Relaxed surfaces of Mo3SbSe5 (Cm)

Miller indices refer to the conventional cell with roughly a = 13.1 Å, b = 10.1 Å, c = 5.8 Å, beta = 102.7°. A slab's termination, or an adsorbate's site, needn't be the most stable one. Unless it was free, the lattice is the bulk crystal's, which may come from another functional.

A (11-1) slab (30 Mo, 10 Sb and 50 Se atoms), relaxed in r2SCAN+rVV10 with the first 24 atoms held:
90
Lattice="8.2381 0 0 1.0496 9.2029 0 0 0 39.9177" pbc="T T F"
Se 1.963 4.693 17.149
Sb 5.807 0.372 17.192
Mo 3.168 0.823 17.486
Mo 7.772 5.378 17.464
Sb 7.643 2.652 17.775
Se 4.302 7.512 17.784
Se 4.144 2.755 18.757
Se 8.808 7.29 18.765
Mo 1.696 3.197 19.188
Mo 6.371 7.852 19.204
Se 1.644 0.707 19.509
Se 6.23 5.339 19.453
Se 2.622 5.218 20.403
Se 6.267 0.611 20.451
Mo 3.825 1.19 20.711
Mo 8.405 5.704 20.68
Se 8.328 3.222 21.127
Se 4.691 7.894 21.103
Sb 4.824 3.313 22.143
Se 0.98 7.633 22.1
Mo 2.185 3.763 22.437
Mo 6.79 8.318 22.415
Se 2.27 1.249 22.735
Sb 6.66 5.592 22.726
Sb 7.942 2.814 6.95
Se 6.23 1.107 7.801
Se 3.783 3.952 8.639
Se 2.295 1.011 8.724
Se 7.135 5.75 8.755
Mo 6.16 3.474 8.898
Mo 8.219 1.511 9.374
Mo 4.94 5.783 9.825
Se 9.102 8.292 9.817
Se 5.527 8.267 10.347
Se 0.882 3.741 10.384
Mo 3.144 8.878 10.806
Se 6.362 2.094 11.098
Mo 6.802 4.688 11.112
Se 3.012 6.401 11.31
Se 2.811 1.665 12.166
Sb 7.935 6.797 12.239
Mo 0.383 2.439 12.462
Mo 5.21 7.007 12.563
Sb 1.43 8.977 12.909
Se 5.172 4.537 12.981
Se 1.51 4.299 13.748
Se 6.155 9.005 13.788
Mo 7.331 4.896 14.242
Mo 2.677 0.24 14.279
Se 7.162 2.392 14.513
Se 3.658 6.957 14.591
Se 3.593 2.281 15.447
Se 8.291 6.862 15.493
Mo 1.13 2.761 15.712
Mo 5.85 7.445 15.757
Se 1.056 0.282 16.201
Se 5.676 4.946 16.173
Se 6.767 1.031 23.708
Se 3.177 5.688 23.719
Mo 0.716 6.152 24.145
Mo 4.342 1.589 24.156
Se 5.243 8.285 24.411
Se 0.694 3.656 24.497
Se 1.651 8.245 25.255
Se 5.323 3.555 25.383
Mo 7.422 8.632 25.63
Mo 2.887 4.129 25.682
Se 7.269 6.149 26.019
Se 2.742 1.645 26.121
Se 7.315 1.354 26.987
Sb 3.788 6.332 27.059
Mo 1.097 6.819 27.211
Mo 4.906 2.054 27.414
Sb 5.607 8.608 27.75
Se 1.419 4.303 27.819
Se 6.292 3.875 28.64
Mo 3.876 4.299 28.854
Se 2.216 8.448 28.863
Mo 7.997 9.138 28.99
Se 7.845 6.618 29.291
Se 3.03 2.051 29.444
Mo 2.065 6.039 29.614
Mo 5.406 2.197 30.282
Se 7.786 1.436 30.667
Se 4.335 6.03 30.664
Se 6.011 8.944 30.664
Mo 3.387 3.808 31.284
Se 1.083 4.497 31.468
Se 5.676 3.621 32.437
Sb 4.15 1.625 32.86

A (20-1) slab (36 Mo, 12 Sb and 60 Se atoms), relaxed in r2SCAN+rVV10 with the first 42 atoms held:
108
Lattice="9.2626 0 0 1.7759 16.945 0 0 0 28.9292" pbc="T T F"
Se 9.546 3.784 12.073
Se 2.172 6.684 12.073
Se 5.803 12.257 12.073
Se 7.692 15.156 12.073
Se 7.594 1.087 12.163
Se 3.851 9.559 12.163
Mo 9.844 5.655 13.74
Mo 6.101 14.127 13.74
Mo 8 2.924 13.874
Mo 2.334 8.446 13.874
Mo 4.257 11.397 13.874
Mo 7.853 16.918 13.874
Sb 5.277 2.596 14.021
Se 7.34 5.344 14
Se 9.117 8.071 14
Sb 1.534 11.069 14.021
Se 3.597 13.816 14
Se 5.374 16.543 14
Se 0.754 1.505 14.455
Sb 2.804 4.207 14.463
Se 4.448 7.175 14.455
Se 6.273 9.977 14.455
Sb 8.323 12.68 14.463
Se 9.967 15.647 14.455
Mo 8.395 0.565 16.138
Mo 4.652 9.038 16.138
Mo 1.037 3.264 16.264
Se 9.727 5.731 16.29
Mo 2.952 6.205 16.264
Mo 6.556 11.737 16.264
Se 5.984 14.204 16.29
Mo 8.472 14.677 16.264
Se 5.92 0.137 16.381
Se 7.786 3.002 16.381
Se 2.177 8.61 16.381
Se 4.043 11.474 16.381
Se 3.094 1.954 16.856
Se 4.982 4.853 16.856
Se 6.661 7.729 16.946
Se 8.613 10.426 16.856
Se 10.502 13.326 16.856
Se 2.917 16.201 16.946
Se 4.828 2.85 7.445
Se 10.277 11.516 7.465
Se 7.463 5.84 7.661
Se 1.484 0.983 7.823
Se 6.992 9.643 7.8
Se 10.758 15.241 7.854
Sb 2.87 4.126 8.483
Sb 8.414 12.76 8.588
Se 4.784 7.08 8.972
Mo 5.498 4.741 9.142
Mo 3.387 1.429 9.206
Mo 7.28 7.719 9.221
Mo 8.902 10.038 9.236
Mo 1.848 13.321 9.243
Mo 3.357 15.964 9.33
Sb 5.479 14.513 9.365
Sb 9.371 5.867 9.603
Se 5.512 0.34 9.69
Se 7.361 3.219 9.749
Se 1.754 8.93 9.672
Se 3.665 11.762 9.698
Mo 5.604 2.344 11.351
Mo 9.37 8.03 11.449
Mo 1.891 10.865 11.361
Se 3.092 1.957 11.533
Se 4.957 4.777 11.535
Mo 7.485 5.09 11.496
Mo 3.762 13.64 11.469
Mo 5.603 16.467 11.46
Se 6.866 7.605 11.621
Se 8.633 10.481 11.58
Se 10.505 13.32 11.567
Se 3.044 16.12 11.693
Mo 8.766 12.361 18.528
Mo 1.6 1.274 18.58
Mo 3.379 3.855 18.55
Mo 5.169 6.616 18.645
Mo 7.037 9.587 18.616
Se 6.269 11.98 18.719
Mo 10.431 14.955 18.679
Se 0.866 3.618 18.837
Se 2.687 6.27 18.793
Se 8.001 14.758 18.752
Sb 4.34 9.198 18.856
Sb 8.167 0.723 18.974
Sb 1.763 10.814 19.016
Se 9.117 8.257 19.182
Se 7.397 5.477 19.287
Se 5.209 16.572 19.421
Se 3.293 13.832 19.652
Sb 5.49 2.409 19.857
Mo 2.883 16.278 20.301
Mo 2.896 1.62 20.671
Mo 7.473 7.482 20.854
Mo 1.475 12.561 20.944
Mo 9.208 10.024 20.984
Se 8.337 12.396 21.042
Se 6.683 9.801 21.115
Se 3.508 3.994 21.211
Mo 6 4.773 21.154
Se 5.011 7.019 21.214
Se 10.132 15.036 21.296
Se 1.25 0.844 22.277
Se 1.889 10.758 22.475
Se 9.052 7.901 22.585
Se 7.241 4.338 22.96
